Relaxed surfaces of LaBa4Sr3Ir4Ta4O24 (P-43m)

Miller indices refer to the conventional cell with roughly a = 8.1 Å. A slab's termination, or an adsorbate's site, needn't be the most stable one. Unless it was free, the lattice is the bulk crystal's, which may come from another functional.

A (100) slab (8 Ba, 8 Ir, 2 La, 48 O, 6 Sr and 8 Ta atoms), relaxed in r2SCAN with the first 40 atoms held:
80
Lattice="8.0827 0 0 0 8.0827 0 0 0 30.0001" pbc="T T F"
O 6.105 0.038 11.904
Ir 2.019 2.019 11.944
O 4.091 2.013 11.939
O 8.045 1.978 11.904
O 6.07 3.991 11.939
O 2.013 4.091 11.939
O 0.038 6.105 11.904
O 3.991 6.07 11.939
Ir 6.064 6.064 11.944
O 1.978 8.045 11.904
Ta 6.057 2.026 11.952
Ta 2.026 6.057 11.952
O 6.07 2.013 13.917
O 2.013 6.07 13.917
Ba 0 0 13.967
Sr 4.041 0 13.967
O 2.013 2.013 14.017
Sr 0 4.041 13.967
Ba 4.041 4.041 13.967
O 6.07 6.07 14.017
O 1.978 0.038 16.031
O 0.038 1.978 16.031
Ta 2.026 2.026 15.983
O 3.991 2.013 15.996
Ir 6.064 2.019 15.99
O 2.013 3.991 15.996
O 6.07 4.091 15.996
Ir 2.019 6.064 15.99
O 4.091 6.07 15.996
Ta 6.057 6.057 15.983
O 8.045 6.105 16.031
O 6.105 8.045 16.031
La 0 0 18.009
Ba 4.041 0 18.009
O 1.978 1.978 17.971
O 6.105 1.978 18.046
Ba 0 4.041 18.009
Sr 4.041 4.041 18.009
O 1.978 6.105 18.046
O 6.105 6.105 17.971
O 3.988 2.039 7.904
Ir 6.065 2.018 7.888
O 2.039 3.988 7.904
O 6.044 4.095 7.904
O 4.095 6.044 7.904
Ir 2.018 6.065 7.888
O 1.959 0.074 7.976
O 0.074 1.959 7.976
Ta 2.075 2.075 8.019
Ta 6.007 6.007 8.019
O 8.008 6.124 7.976
O 6.124 8.008 7.976
La 0 0 9.478
Sr 4.041 4.041 9.746
Ba 4.041 0 9.837
Ba 0 4.041 9.837
O 2.037 2.037 9.914
O 6.045 6.045 9.914
O 6.05 2.033 10.002
O 2.033 6.05 10.002
O 6.101 0.028 20.032
O 8.054 1.982 20.032
O 0.028 6.101 20.032
O 1.982 8.054 20.032
Ir 2.021 2.021 20.073
O 4.084 2.017 20.057
Ta 6.058 2.025 20.081
O 6.066 3.999 20.057
O 2.017 4.084 20.057
Ta 2.025 6.058 20.081
O 3.999 6.066 20.057
Ir 6.061 6.061 20.073
Sr 4.041 0 21.82
Sr 0 4.041 21.82
O 6.076 2.006 22.016
O 2.006 6.076 22.016
Ba 0 0 22.124
O 2.029 2.029 22.115
Ba 4.041 4.041 22.115
O 6.054 6.054 22.115

A (100) slab (8 Ba, 8 Ir, 2 La, 48 O, 6 Sr and 8 Ta atoms), relaxed in r2SCAN with the first 32 atoms held:
80
Lattice="8.0827 0 0 0 8.0827 0 0 0 31.9654" pbc="T T F"
O 6.105 0.038 13.919
O 8.045 1.978 13.919
O 0.038 6.105 13.919
O 1.978 8.045 13.919
Ir 2.019 2.019 13.96
O 4.091 2.013 13.954
Ta 6.057 2.026 13.967
O 6.07 3.991 13.954
O 2.013 4.091 13.954
Ta 2.026 6.057 13.967
O 3.991 6.07 13.954
Ir 6.064 6.064 13.96
O 6.07 2.013 15.933
O 2.013 6.07 15.933
Ba 0 0 15.983
Sr 4.041 0 15.983
O 2.013 2.013 16.033
Sr 0 4.041 15.983
Ba 4.041 4.041 15.983
O 6.07 6.07 16.033
O 1.978 0.038 18.046
O 0.038 1.978 18.046
Ta 2.026 2.026 17.998
O 3.991 2.013 18.011
Ir 6.064 2.019 18.005
O 2.013 3.991 18.011
O 6.07 4.091 18.011
Ir 2.019 6.064 18.005
O 4.091 6.07 18.011
Ta 6.057 6.057 17.998
O 8.045 6.105 18.046
O 6.105 8.045 18.046
O 2.124 1.555 8.04
O 5.959 6.528 8.04
Ba 0 0 8.098
Sr 4.041 0 8.423
Ta 2.043 2.117 9.827
O 2.06 4.021 9.839
O 6.023 4.062 9.839
Ta 6.04 5.966 9.827
Ir 6.071 2.056 9.943
Ir 2.012 6.027 9.943
O 0.043 1.939 9.973
O 4.013 1.976 10.028
O 4.07 6.107 10.028
O 8.04 6.143 9.973
O 6.176 0.001 10.201
O 1.907 8.081 10.201
La 0 0 11.84
Sr 4.041 4.041 11.799
O 1.986 2.07 11.92
Ba 0 4.041 11.874
O 6.097 6.013 11.92
Ba 4.041 0 11.988
O 6.114 2 11.981
O 1.969 6.083 11.981
O 6.13 1.875 20.039
O 1.986 1.961 19.985
Ba 0 4.041 19.979
O 6.097 6.121 19.985
O 1.953 6.208 20.039
Ba 4.041 0 20.091
Sr 4.041 4.041 20.083
La 0 0 20.218
O 6.013 4.019 21.797
O 2.07 4.064 21.797
O 8.068 2.011 21.913
O 0.015 6.072 21.913
Ir 2.035 1.994 22.031
O 4.093 2.055 22.037
O 3.99 6.028 22.037
Ir 6.048 6.089 22.031
O 6.139 0.017 22.077
Ta 6.059 1.951 22.147
Ta 2.024 6.132 22.147
O 1.943 8.066 22.077
Sr 0 4.041 23.527
O 6.183 2.461 23.941
Ba 4.041 4.041 23.857
O 1.899 5.622 23.941

A (111) slab (12 Ba, 12 Ir, 3 La, 72 O, 9 Sr and 12 Ta atoms), relaxed in r2SCAN with the first 44 atoms held:
120
Lattice="11.4307 0 0 5.7153 9.8992 0 0 0 29.8045" pbc="T T F"
Ir 2.861 1.652 12.571
Ir 8.57 1.652 12.571
Ir 5.715 6.596 12.571
Ir 11.431 6.599 12.567
La 5.715 3.3 13.737
Sr 11.431 3.3 13.737
Sr 8.573 8.249 13.737
Sr 14.288 8.249 13.737
O 1.399 0.808 13.775
O 10.032 0.808 13.775
O 4.343 0.862 13.759
O 7.087 0.862 13.759
O 2.918 3.331 13.759
O 8.513 3.331 13.759
O 4.29 5.707 13.759
O 7.141 5.707 13.759
O 9.961 5.751 13.757
O 12.9 5.751 13.757
O 5.715 8.284 13.775
O 11.431 8.297 13.757
Ta 0 0 14.894
Ta 8.58 4.954 14.906
Ta 14.281 4.954 14.906
Ta 11.431 9.891 14.906
O 5.715 1.654 15.999
O 4.29 4.123 15.999
O 7.141 4.123 15.999
O 9.961 4.136 16.041
O 12.9 4.136 16.041
O 8.562 6.559 16.041
O 14.299 6.559 16.041
O 10.032 9.104 16.041
O 12.83 9.104 16.041
Ba 2.858 1.65 16.07
Ba 8.573 1.65 16.07
O 11.431 1.584 16.098
Ba 5.715 6.599 16.07
Ba 11.431 6.599 16.07
O 7.087 9.107 16.098
O 15.774 9.107 16.098
Ir 5.715 3.3 17.233
Ir 11.431 3.296 17.238
Ir 8.57 8.251 17.238
Ir 14.291 8.251 17.238
Ir 10.723 0.409 8.382
Ir 14.176 5.014 8.547
Sr 8.094 1.926 8.66
O 11.844 1.813 8.816
O 12.297 4.58 8.831
O 13.613 6.859 8.831
O 15.782 8.635 8.816
O 4.271 4.133 8.915
O 7.264 9.005 9.149
Sr 2.987 1.361 9.198
O 5.524 1.784 9.173
O 6.932 4.223 9.173
Sr 6.03 6.632 9.198
O 9.78 3.687 9.272
O 8.757 6.586 9.251
La 11.194 6.736 9.312
O 10.106 8.922 9.251
O 13.127 9.485 9.272
Ta 5.719 3.298 10.229
Ta 11.322 3.308 10.164
Ta 8.587 8.241 10.196
Ta 14.227 8.339 10.164
O 1.508 2.517 11.23
O 4.29 7.335 11.23
Ba 5.72 0.046 11.337
Ba 8.535 4.923 11.337
O 11.372 4.966 11.309
O 12.816 7.467 11.309
O 7.081 2.512 11.44
O 7.178 7.4 11.431
Ba 5.778 9.863 11.445
O 8.611 9.882 11.431
O 4.304 2.564 11.521
O 5.647 4.89 11.521
O 9.992 7.43 11.5
O 10.23 2.428 11.58
Ba 14.27 4.96 11.556
O 14.443 9.726 11.58
Sr 5.689 0.016 18.123
Sr 8.546 4.965 18.123
O 8.427 0.043 18.389
O 1.419 2.417 18.399
O 4.322 2.412 18.43
O 9.891 2.58 18.389
O 5.787 4.95 18.43
O 11.334 4.981 18.425
O 7.169 7.423 18.428
O 4.332 7.462 18.399
O 12.784 7.492 18.425
O 8.587 9.878 18.428
O 9.979 7.438 18.49
O 7.113 2.493 18.561
Sr 14.287 4.951 18.588
La 5.841 9.827 18.615
Ta 8.644 1.609 19.544
Ta 2.838 1.667 19.579
Ta 5.691 6.608 19.579
Ta 11.477 6.573 19.559
O 10.13 0.751 20.309
O 1.449 0.805 20.541
O 12.837 5.787 20.55
O 5.743 8.242 20.541
O 2.857 3.252 20.587
O 4.327 5.799 20.587
Ba 5.453 3.451 20.811
O 4.147 0.844 20.939
Ba 11.653 3.218 20.88
O 7.058 5.886 20.939
Ba 14.47 8.098 20.88
Ba 8.443 8.325 20.857
O 10.112 5.902 20.975
O 11.375 8.09 20.975
Ir 5.846 0.035 21.06
O 7.518 0.823 21.112
O 8.761 2.977 21.112
Ir 8.608 4.819 21.06

A (310) slab (20 Ba, 20 Ir, 5 La, 120 O, 15 Sr and 20 Ta atoms), relaxed in r2SCAN with the first 72 atoms held:
200
Lattice="8.0827 0 0 0 25.5597 0 0 0 28.566" pbc="T T F"
Ba 0 3.834 12.381
Sr 4.041 3.834 12.381
Ta 2.026 10.217 12.378
O 3.991 10.234 12.386
Ir 6.064 10.227 12.383
O 0.038 10.278 12.408
Ba 0 16.614 12.381
Sr 4.041 16.614 12.381
O 0.038 22.95 12.354
Ta 2.026 23.01 12.385
O 3.991 22.994 12.376
Ir 6.064 23.001 12.38
O 6.07 1.909 12.97
O 6.07 8.262 13.044
O 2.013 8.357 13.012
O 6.105 14.644 12.998
O 6.105 21.037 12.992
O 1.978 21.109 12.968
O 2.013 1.94 13.065
O 1.978 14.668 13.07
O 4.091 19.175 13.649
O 8.045 19.197 13.605
Sr 0 0 13.659
Ba 4.041 0 13.659
Ir 2.019 6.389 13.662
O 4.091 6.385 13.669
Ta 6.057 6.393 13.653
O 8.045 6.363 13.713
La 0 12.78 13.659
Ba 4.041 12.78 13.659
Ir 2.019 19.171 13.657
Ta 6.057 19.167 13.666
O 1.978 10.891 14.249
O 6.105 4.522 14.327
O 6.105 10.915 14.321
O 2.013 17.203 14.307
O 6.07 17.298 14.275
O 2.013 23.619 14.253
O 6.07 23.651 14.348
O 1.978 4.451 14.351
Ta 2.026 2.549 14.934
O 3.991 2.566 14.942
Ir 6.064 2.559 14.939
Ba 0 8.946 14.937
Sr 4.041 8.946 14.937
O 0.038 15.282 14.91
Ta 2.026 15.342 14.941
O 3.991 15.326 14.932
Ir 6.064 15.333 14.936
Ba 0 21.726 14.937
Sr 4.041 21.726 14.937
O 0.038 2.61 14.964
O 1.978 13.441 15.524
O 6.105 13.37 15.548
O 6.07 19.8 15.526
O 6.07 0.594 15.6
O 2.013 0.689 15.568
O 1.978 7 15.626
O 6.105 6.976 15.554
O 2.013 19.832 15.621
La 0 5.112 16.215
Ba 4.041 5.112 16.215
Ir 2.019 11.503 16.213
O 4.091 11.507 16.205
Ta 6.057 11.499 16.222
O 8.045 11.529 16.161
Sr 0 17.892 16.215
Ba 4.041 17.892 16.215
Ir 2.019 24.28 16.218
O 4.091 24.277 16.225
Ta 6.057 24.285 16.209
O 8.045 24.255 16.269
O 7.213 9.641 7.815
O 2.169 23.55 7.985
O 1.997 4.046 8.144
Ir 3.326 8.256 8.115
O 1.952 16.875 8.105
O 6.032 23.539 8.127
O 4.233 9.917 8.153
Ba 4.144 2.63 8.564
Ba 3.95 15.271 8.634
Ir 2.08 21.775 8.635
Ta 5.859 8.819 8.665
O 0.006 21.719 8.665
O 4.13 21.721 8.697
Ta 6.087 21.808 8.755
La 0.242 2.623 8.995
O 2.246 6.976 8.99
Sr 0.252 15.294 8.954
O 1.991 0.951 9.069
O 6.325 0.932 9.157
O 6.343 7.066 9.192
O 2.061 13.407 9.155
O 6.164 13.428 9.229
O 1.979 19.748 9.235
O 6.208 19.815 9.262
Sr 3.968 24.383 9.346
Ba 0.145 24.398 9.42
Ba 0.085 11.432 9.609
Ta 2.151 5.124 9.695
Ir 6.179 5.103 9.739
Ta 2.076 17.896 9.674
O 4.09 5.025 9.84
O 0.145 5.082 9.818
O 4.032 17.821 9.829
Ir 6.106 17.935 9.848
O 0.05 17.895 9.91
Sr 3.865 11.584 9.967
O 5.999 9.639 10.38
O 6.101 15.901 10.445
O 6.129 3.192 10.53
O 1.97 9.72 10.54
O 2.088 16.021 10.61
O 1.918 22.052 10.574
O 6.184 22.205 10.565
O 2.086 3.281 10.668
La 0.147 20.337 10.909
O 4.131 1.251 10.961
Ta 6.087 14.019 11.046
Ta 6.086 1.235 11.068
Ir 2.077 1.282 11.089
Sr 0.101 7.511 11.062
Ir 2.051 14.04 11.124
O 4.11 14.027 11.081
Ba 4.037 20.369 11.075
O 0.033 1.337 11.16
Ba 4.028 7.6 11.184
O 0.005 14.007 11.207
O 2.03 5.856 11.641
O 2.03 24.821 11.622
O 1.971 18.584 11.687
O 6.119 24.944 11.677
O 6.073 5.767 11.831
O 1.98 12.134 11.836
O 6.122 12.166 11.777
O 5.98 18.367 11.791
O 1.876 3.425 16.789
O 2.037 9.56 16.844
O 6.074 9.637 16.824
O 1.846 16.045 16.785
O 6.134 3.264 16.867
O 2.075 22.35 16.925
O 6.01 15.866 16.968
O 6.121 22.449 16.964
O 4.038 7.69 17.422
Ba 8.062 14.109 17.413
O 4.108 20.467 17.406
Ba 8.051 1.36 17.529
O 0.061 7.676 17.514
Ta 2.06 7.715 17.536
Ir 6.097 7.695 17.472
Ta 2.105 20.493 17.529
Ir 6.174 20.452 17.49
Sr 4.363 14.07 17.65
O 0.135 20.421 17.589
Sr 4.16 1.343 17.662
O 6.202 5.722 17.941
O 6.182 18.44 17.925
O 6.024 12.098 18.042
O 2.136 25.139 18.012
O 2.019 5.806 18.116
O 2.188 18.516 18.116
O 6.015 25.046 18.081
O 1.92 11.972 18.233
Sr 7.948 10.128 18.645
Ir 2.244 16.528 18.647
Ir 2.063 3.786 18.74
O 4.101 3.914 18.691
O 8.079 3.935 18.694
O 0.107 16.69 18.659
Ta 6.085 3.82 18.909
O 4.172 16.647 18.934
Ta 6.257 16.667 18.913
Ba 4.15 10.243 18.979
Ba 4.13 22.904 19.112
La 7.867 23.007 19.138
O 2.374 14.567 19.2
O 2.117 1.938 19.405
O 6.026 2.013 19.404
O 2.113 8.272 19.374
O 6.097 8.335 19.448
O 2.243 20.84 19.421
O 6.288 20.958 19.47
Sr 4.291 6.429 19.643
O 6.345 14.769 19.596
Sr 4.384 19.241 19.655
Ta 2.051 25.515 19.825
O 0.056 0.041 19.873
Ta 1.845 12.874 19.897
Ir 6.091 0.019 19.954
Ba 8.008 6.447 19.96
Ba 0.145 19.183 19.999
O 3.995 25.523 20.029
O 1.835 23.718 20.334
O 6.246 23.66 20.441
O 6.02 4.874 20.466
O 0.226 11.816 20.479
Ir 7.429 13.501 20.485
O 6.174 17.658 20.474
O 3.233 12.101 20.739

A (110) slab (8 Ba, 8 Ir, 2 La, 48 O, 6 Sr and 8 Ta atoms), relaxed in r2SCAN with the first 32 atoms held:
80
Lattice="8.0827 0 0 0 11.4307 0 0 0 27.2571" pbc="T T F"
La 0 0 12.216
Ba 4.041 0 12.216
O 0.038 2.797 12.216
O 3.991 2.847 12.216
Ta 2.026 2.865 12.216
Ir 6.064 2.855 12.216
Sr 0 5.715 12.216
Ba 4.041 5.715 12.216
O 0.038 8.633 12.216
Ta 2.026 8.566 12.216
O 3.991 8.584 12.216
Ir 6.064 8.576 12.216
O 1.978 1.425 13.588
O 6.105 1.372 13.642
O 2.013 4.246 13.615
O 2.013 7.185 13.615
O 1.978 10.005 13.588
O 6.105 10.059 13.642
O 6.07 4.316 13.686
O 6.07 7.114 13.686
O 8.045 0 15.014
Ir 2.019 0 15.071
O 4.091 0 15.063
Ta 6.057 0 15.081
Ba 0 2.858 15.074
Sr 4.041 2.858 15.074
Ir 2.019 5.715 15.077
O 4.091 5.715 15.085
Ta 6.057 5.715 15.067
O 8.045 5.715 15.135
Ba 0 8.573 15.074
Sr 4.041 8.573 15.074
O 2.161 1.373 7.971
O 6.01 1.456 8.016
O 6.106 4.539 8.029
O 5.966 9.876 8.303
Ba 0.016 2.801 8.717
Sr 4.101 2.774 8.796
Ta 6.073 0.079 9.238
Ba 8.051 8.721 9.332
O 0.003 0.071 9.407
Ir 2.053 0.209 9.402
O 4.087 0.138 9.535
O 4.056 5.499 9.611
Ta 6.028 5.544 9.55
Sr 4.128 8.891 9.595
O 8.035 5.792 9.73
Ir 1.99 5.53 9.892
O 2.098 3.566 10.314
O 5.927 7.338 10.515
O 2.096 7.41 10.582
O 6.215 1.386 10.848
O 1.98 9.992 10.824
O 6.157 4.348 10.94
O 6.193 10.133 10.958
O 1.874 1.045 11.176
O 2.083 9.875 16.308
O 6.203 1.483 16.438
O 2.112 4.144 16.443
O 5.752 4.078 16.36
O 1.983 7.08 16.52
O 1.952 1.372 16.624
O 6.121 10.343 16.754
O 6.118 6.601 16.892
Ir 6.08 8.496 17.457
O 4.084 8.511 17.591
O 0.082 8.595 17.712
Sr 0.2 11.202 17.729
Ir 6.72 3.155 17.786
Ba 4.072 0.171 18.048
Ta 1.748 2.962 17.974
Ta 2.166 8.652 17.967
La 0.2 6.106 18.119
Ba 4.007 5.563 18.344
O 0.042 2.04 18.58
O 3.392 2.55 18.648
O 6.55 4.586 18.917
O 2.12 10.213 18.979
O 1.511 4.449 19.053
O 2.038 7.252 19.197

A (210) slab (12 Ba, 12 Ir, 3 La, 72 O, 9 Sr and 12 Ta atoms), relaxed in r2SCAN with the first 48 atoms held:
120
Lattice="8.0827 0 0 0 18.0735 0 0 0 26.6441" pbc="T T F"
Ba 0 0 11.515
Sr 4.041 0 11.515
O 1.978 4.533 11.46
O 6.105 4.465 11.493
Sr 0 9.037 11.515
Ba 4.041 9.037 11.515
O 6.105 13.608 11.536
O 1.978 13.54 11.57
Ir 2.019 2.712 12.416
O 4.091 2.715 12.408
Ta 6.057 2.709 12.425
O 8.045 2.73 12.361
O 2.013 7.2 12.377
Ta 2.026 11.741 12.416
O 0.038 11.805 12.437
O 3.991 11.758 12.422
Ir 6.064 11.751 12.419
O 6.105 16.211 12.404
O 6.07 7.245 12.467
O 1.978 16.245 12.471
O 2.013 0.855 13.337
O 6.07 0.945 13.293
Ba 0 5.422 13.322
Sr 4.041 5.422 13.322
O 2.013 9.989 13.307
La 0 14.459 13.322
Ba 4.041 14.459 13.322
O 6.07 9.899 13.351
O 6.07 3.599 14.177
Ir 2.019 8.132 14.229
O 4.091 8.13 14.236
Ta 6.057 8.135 14.219
O 1.978 12.673 14.173
O 6.105 12.707 14.24
O 0.038 17.112 14.207
Ta 2.026 17.177 14.228
O 3.991 17.159 14.222
Ir 6.064 17.167 14.225
O 2.013 3.644 14.267
O 8.045 8.114 14.283
Sr 0 1.807 15.129
Ba 4.041 1.807 15.129
Ba 0 10.844 15.129
Sr 4.041 10.844 15.129
O 6.105 15.31 15.108
O 1.978 15.377 15.074
O 1.978 6.311 15.185
O 6.105 6.379 15.151
O 5.005 9.462 7.651
O 7.839 10.662 7.911
O 1.8 2.682 8.138
O 6.332 2.722 8.139
Ba 3.976 16.102 8.075
Sr 4.182 7.167 8.211
Ir 0.815 9.196 8.582
O 3.966 0.892 8.682
O 2.14 5.514 8.822
O 6.008 5.493 8.759
Ta 6.363 9.729 8.827
Ir 6.118 0.939 8.882
O 2.352 14.286 8.877
O 5.887 14.35 8.927
O 0.037 0.82 8.959
Ta 1.978 1.039 8.987
La 7.914 4.092 8.97
Ba 4.134 3.624 9.417
Ba 0.253 12.851 9.444
O 2.033 8.139 9.572
O 2.15 17.165 9.648
O 5.953 17.097 9.713
O 6.022 8.148 9.824
Sr 4.054 12.787 9.961
O 6.019 10.912 10.322
Ta 6.12 15.353 10.522
Ta 1.979 6.234 10.563
O 0.036 6.271 10.579
Ir 6.077 6.301 10.617
O 4.003 6.378 10.642
Ir 2.058 15.348 10.601
O 5.856 1.602 10.706
O 2.153 1.676 10.71
O 2.119 11.005 10.659
O 8.078 15.309 10.669
O 4.086 15.374 10.71
O 5.992 9.223 15.927
O 0.002 13.59 15.878
O 0.096 4.273 15.962
Ir 6.154 4.529 16.038
O 4.047 4.636 16.022
O 1.978 9.132 15.974
Ir 2.036 13.579 16.035
O 4.081 13.616 16.044
O 1.903 18.002 15.956
Ta 2.103 4.612 16.067
Ta 6.006 13.584 16.136
O 6.076 18.05 16.183
O 6.232 2.676 16.911
O 6.144 11.831 16.911
O 2.122 11.76 16.998
Ba 0.052 16.313 16.987
Sr 3.803 15.962 17.059
O 2.151 2.75 17.16
La 0.008 7.163 17.258
Ba 4.296 6.936 17.662
Ta 2.192 9.843 17.662
O 4.107 9.8 17.73
Ir 6.237 9.913 17.74
Ta 5.771 1.022 17.755
O 1.73 5.422 17.76
O 6.524 5.442 17.815
O 6.27 14.518 17.755
O 1.867 14.603 17.791
O 0.137 10.273 17.925
Ir 3.271 1.597 18.146
Sr 0.184 12.821 18.286
O 6.443 8.147 18.517
O 4.241 18.03 18.467
O 1.879 8.255 18.564
Ba 0.007 3.576 18.678
O 7.166 0.914 18.897
